Relaxed surfaces of NiCuZn2 (P4/mmm)

Miller indices refer to the conventional cell with roughly a = 2.7 Å, c = 6.5 Å. A slab's termination, or an adsorbate's site, needn't be the most stable one. Unless it was free, the lattice is the bulk crystal's, which may come from another functional.

A (102) slab (7 Cu, 7 Ni and 14 Zn atoms), relaxed in r2SCAN:
28
Lattice="2.6711 0 0 0 8.6028 0 0 0 26.7827" pbc="T T F"
Zn 1.336 0.423 6.931
Zn 1.336 4.861 7.035
Cu 0 2.63 7.178
Ni 0 6.955 7.258
Cu 0 0.981 9.179
Ni 0 5.273 9.165
Zn 1.336 7.408 9.225
Zn 1.336 3.194 9.254
Zn 1.336 5.712 11.233
Zn 1.336 1.519 11.331
Ni 0 3.614 11.298
Cu 0 7.927 11.329
Zn 1.336 4.067 13.337
Ni 0 1.968 13.391
Cu 0 6.269 13.391
Zn 1.336 8.471 13.446
Ni 0 0.322 15.485
Zn 1.336 2.417 15.452
Cu 0 4.612 15.454
Zn 1.336 6.827 15.55
Zn 1.336 0.742 17.529
Cu 0 2.955 17.603
Zn 1.336 5.131 17.557
Ni 0 7.266 17.618
Ni 0 5.584 19.525
Cu 0 1.306 19.605
Zn 1.336 7.677 19.748
Zn 1.336 3.513 19.852

A (001) slab (2 Cu, 2 Ni and 4 Zn atoms), relaxed in r2SCAN with the first 4 atoms held:
8
Lattice="2.6711 0 0 0 2.6711 0 0 0 25.8754" pbc="T T F"
Zn 1.336 1.336 10.312
Cu 0 0 12.062
Zn 1.336 1.336 13.813
Ni 0 0 15.434
Zn 1.336 1.336 7.109
Ni 0 0 8.669
Zn 1.336 1.336 17.07
Cu 0 0 18.747

A (103) slab (14 Cu, 14 Ni and 28 Zn atoms), relaxed in r2SCAN:
56
Lattice="2.6711 0 0 0 20.9458 0 0 0 26.1787" pbc="T T F"
Zn 1.336 4.985 7.127
Cu 0 2.849 7.436
Ni 0 6.899 7.881
Zn 1.336 15.583 7.897
Zn 1.336 19.49 8.031
Zn 1.336 8.937 8.085
Ni 0 17.494 8.472
Cu 0 0.596 8.663
Cu 0 10.922 8.885
Ni 0 4.703 9.243
Zn 1.336 13.051 9.229
Zn 1.336 2.591 9.506
Zn 1.336 6.713 9.886
Ni 0 15.035 9.858
Cu 0 19.321 10.237
Cu 0 8.787 10.427
Zn 1.336 17.133 10.497
Zn 1.336 0.424 10.967
Zn 1.336 10.88 11.023
Zn 1.336 4.516 11.345
Ni 0 12.918 11.408
Ni 0 2.432 11.623
Cu 0 6.623 12.036
Zn 1.336 14.951 11.955
Zn 1.336 19.172 12.47
Zn 1.336 8.697 12.657
Cu 0 17.022 12.7
Ni 0 0.254 13.089
Ni 0 10.727 13.089
Cu 0 4.432 13.479
Zn 1.336 12.757 13.521
Zn 1.336 2.282 13.708
Cu 0 14.831 14.143
Zn 1.336 6.503 14.224
Ni 0 19.022 14.556
Ni 0 8.536 14.771
Zn 1.336 16.938 14.833
Zn 1.336 0.084 15.212
Zn 1.336 10.574 15.156
Zn 1.336 4.321 15.681
Cu 0 12.667 15.752
Cu 0 2.133 15.941
Ni 0 6.419 16.321
Zn 1.336 14.741 16.293
Zn 1.336 18.863 16.672
Zn 1.336 8.403 16.949
Ni 0 16.751 16.936
Cu 0 10.532 17.293
Cu 0 20.858 17.515
Ni 0 3.96 17.706
Zn 1.336 1.964 18.148
Zn 1.336 12.517 18.094
Zn 1.336 5.871 18.282
Ni 0 14.555 18.298
Cu 0 18.605 18.743
Zn 1.336 16.469 19.052
